Relaxed structures: Ti(0001) on NaCl(001) (rock salt structure)

The metal film is strained to fit the substrate, and the learned potential PET-MAD placed it. DFT then relaxed the substrate's upper half and the film's two nearest planes, with the rest of the film rigid.

The substrate's slab alone (21 Cl and 21 Na atoms), relaxed in r2SCAN+rVV10:
42
Lattice="3.9366 7.8732 0 -11.8098 3.9366 0 0 0 26.724" pbc="T T F"
Cl 0.001 0 5.5
Cl -7.872 3.937 5.5
Cl -3.935 3.937 5.5
Cl 0.001 3.937 5.5
Cl -7.872 7.873 5.5
Cl -3.935 7.873 5.5
Cl 0.001 7.873 5.5
Na -5.903 1.969 5.595
Na -1.966 1.969 5.595
Na -9.84 5.905 5.595
Na -5.903 5.905 5.595
Na -1.966 5.905 5.595
Na 1.97 5.905 5.595
Na -5.903 9.842 5.595
Na 0 0 8.342
Cl -5.905 1.968 8.342
Cl -1.968 1.968 8.342
Na -7.873 3.937 8.342
Na -3.937 3.937 8.342
Na 0 3.937 8.342
Cl -9.841 5.905 8.342
Cl -5.905 5.905 8.342
Cl -1.968 5.905 8.342
Cl 1.968 5.905 8.342
Na -7.873 7.873 8.342
Na -3.937 7.873 8.342
Na 0 7.873 8.342
Cl -5.905 9.841 8.342
Na 1.946 5.889 11.046
Na -1.956 1.937 11.078
Na -5.904 1.972 11.098
Na -9.81 5.931 11.079
Na -5.897 5.916 11.084
Na -1.97 5.893 11.096
Cl 3.914 7.868 11.15
Na -5.909 9.858 11.078
Cl -7.867 3.946 11.163
Cl -3.939 3.937 11.161
Cl 0.003 3.92 11.156
Cl -7.868 7.886 11.158
Cl -3.932 7.876 11.163
Cl -0.012 7.865 11.158

The strained film alone (60 Ti atoms), relaxed in r2SCAN+rVV10:
60
Lattice="3.9366 7.8732 0 -11.8098 3.9366 0 0 0 26.724" pbc="T T F"
Ti -0.187 2.756 14.062
Ti -7.514 4.587 14.12
Ti -4.648 4.857 14.141
Ti -0.439 7.745 14.087
Ti -7.787 9.581 14.082
Ti -3.031 2.5 14.25
Ti -3.309 7.458 14.195
Ti -4.892 9.846 14.222
Ti -5.903 2.249 14.306
Ti -10.379 4.346 14.298
Ti -1.718 5.132 14.302
Ti 1.164 5.397 14.278
Ti -9.087 6.96 14.267
Ti -6.193 7.231 14.29
Ti 2.482 8.016 14.292
Ti -0.139 1.152 16.422
Ti -7.532 2.951 16.403
Ti -4.563 3.231 16.432
Ti -1.675 3.402 16.409
Ti 1.099 3.659 16.375
Ti -8.998 5.277 16.428
Ti -6.212 5.482 16.378
Ti -3.359 5.792 16.401
Ti -0.392 6.124 16.432
Ti 2.536 6.311 16.422
Ti -7.771 7.963 16.408
Ti -4.81 8.182 16.42
Ti -1.974 8.379 16.392
Ti 0.823 8.652 16.379
Ti -6.498 10.48 16.382
Ti -5.83 2.276 18.832
Ti -2.943 2.539 18.832
Ti -0.056 2.801 18.832
Ti -10.291 4.376 18.832
Ti -7.404 4.638 18.832
Ti -4.517 4.901 18.832
Ti -1.631 5.163 18.832
Ti 1.256 5.426 18.832
Ti -8.979 7 18.832
Ti -6.092 7.263 18.832
Ti -3.205 7.525 18.832
Ti -0.318 7.787 18.832
Ti 2.568 8.05 18.832
Ti -7.667 9.624 18.832
Ti -4.78 9.887 18.832
Ti 0.032 1.139 21.145
Ti -7.317 2.976 21.145
Ti -4.43 3.238 21.145
Ti -1.543 3.501 21.145
Ti 1.344 3.763 21.145
Ti -8.891 5.338 21.145
Ti -6.004 5.6 21.145
Ti -3.118 5.863 21.145
Ti -0.231 6.125 21.145
Ti 2.656 6.388 21.145
Ti -7.579 7.962 21.145
Ti -4.692 8.225 21.145
Ti -1.806 8.487 21.145
Ti 1.081 8.75 21.145
Ti -6.267 10.587 21.145

The substrate's slab alone (21 Cl and 21 Na atoms), relaxed in r2SCAN+rVV10:
42
Lattice="3.9366 7.8732 0 -11.8098 3.9366 0 0 0 26.724" pbc="T T F"
Cl 0.001 0 5.5
Cl -7.872 3.937 5.5
Cl -3.935 3.937 5.5
Cl 0.001 3.937 5.5
Cl -7.872 7.873 5.5
Cl -3.935 7.873 5.5
Cl 0.001 7.873 5.5
Na -5.903 1.969 5.595
Na -1.966 1.969 5.595
Na -9.84 5.905 5.595
Na -5.903 5.905 5.595
Na -1.966 5.905 5.595
Na 1.97 5.905 5.595
Na -5.903 9.842 5.595
Na 0 0 8.342
Cl -5.905 1.968 8.342
Cl -1.968 1.968 8.342
Na -7.873 3.937 8.342
Na -3.937 3.937 8.342
Na 0 3.937 8.342
Cl -9.841 5.905 8.342
Cl -5.905 5.905 8.342
Cl -1.968 5.905 8.342
Cl 1.968 5.905 8.342
Na -7.873 7.873 8.342
Na -3.937 7.873 8.342
Na 0 7.873 8.342
Cl -5.905 9.841 8.342
Na -5.893 1.976 11.089
Na -1.956 1.976 11.089
Na -9.83 5.913 11.089
Na -5.893 5.913 11.089
Na -1.956 5.913 11.089
Na 1.98 5.913 11.089
Na -5.893 9.849 11.089
Cl -11.8 3.943 11.181
Cl -7.863 3.943 11.181
Cl -3.926 3.943 11.181
Cl 0.01 3.943 11.181
Cl -7.863 7.88 11.181
Cl -3.926 7.88 11.181
Cl 0.01 7.88 11.181

The strained film alone (60 Ti atoms), relaxed in r2SCAN+rVV10:
60
Lattice="3.9366 7.8732 0 -11.8098 3.9366 0 0 0 26.724" pbc="T T F"
Ti -6.074 2.374 13.441
Ti -3.187 2.636 13.441
Ti -0.3 2.899 13.441
Ti -10.535 4.473 13.441
Ti -7.648 4.736 13.441
Ti -4.761 4.998 13.441
Ti -1.875 5.261 13.442
Ti 1.012 5.523 13.441
Ti -9.223 7.098 13.441
Ti -6.336 7.36 13.442
Ti -3.449 7.623 13.442
Ti -0.563 7.885 13.441
Ti 2.324 8.148 13.441
Ti -7.911 9.722 13.441
Ti -5.024 9.985 13.441
Ti -0.305 1.21 15.626
Ti -7.653 3.047 15.626
Ti -4.766 3.31 15.626
Ti -1.879 3.572 15.626
Ti 1.008 3.835 15.626
Ti -9.227 5.409 15.626
Ti -6.341 5.672 15.626
Ti -3.454 5.934 15.626
Ti -0.567 6.197 15.626
Ti 2.32 6.459 15.626
Ti -7.915 8.034 15.626
Ti -5.028 8.296 15.626
Ti -2.142 8.558 15.626
Ti 0.745 8.821 15.626
Ti -6.603 10.658 15.626
Ti -5.994 2.402 18.053
Ti -3.108 2.665 18.053
Ti -0.221 2.927 18.053
Ti -10.456 4.502 18.053
Ti -7.569 4.764 18.053
Ti -4.682 5.027 18.053
Ti -1.795 5.289 18.053
Ti 1.091 5.552 18.053
Ti -9.144 7.126 18.053
Ti -6.257 7.389 18.053
Ti -3.37 7.651 18.053
Ti -0.483 7.914 18.053
Ti 2.404 8.176 18.053
Ti -7.832 9.751 18.053
Ti -4.945 10.013 18.053
Ti -0.133 1.265 20.366
Ti -7.482 3.102 20.366
Ti -4.595 3.365 20.366
Ti -1.708 3.627 20.366
Ti 1.179 3.889 20.366
Ti -9.056 5.464 20.366
Ti -6.169 5.727 20.366
Ti -3.283 5.989 20.366
Ti -0.396 6.251 20.366
Ti 2.491 6.514 20.366
Ti -7.744 8.089 20.366
Ti -4.857 8.351 20.366
Ti -1.97 8.613 20.366
Ti 0.916 8.876 20.366
Ti -6.432 10.713 20.366
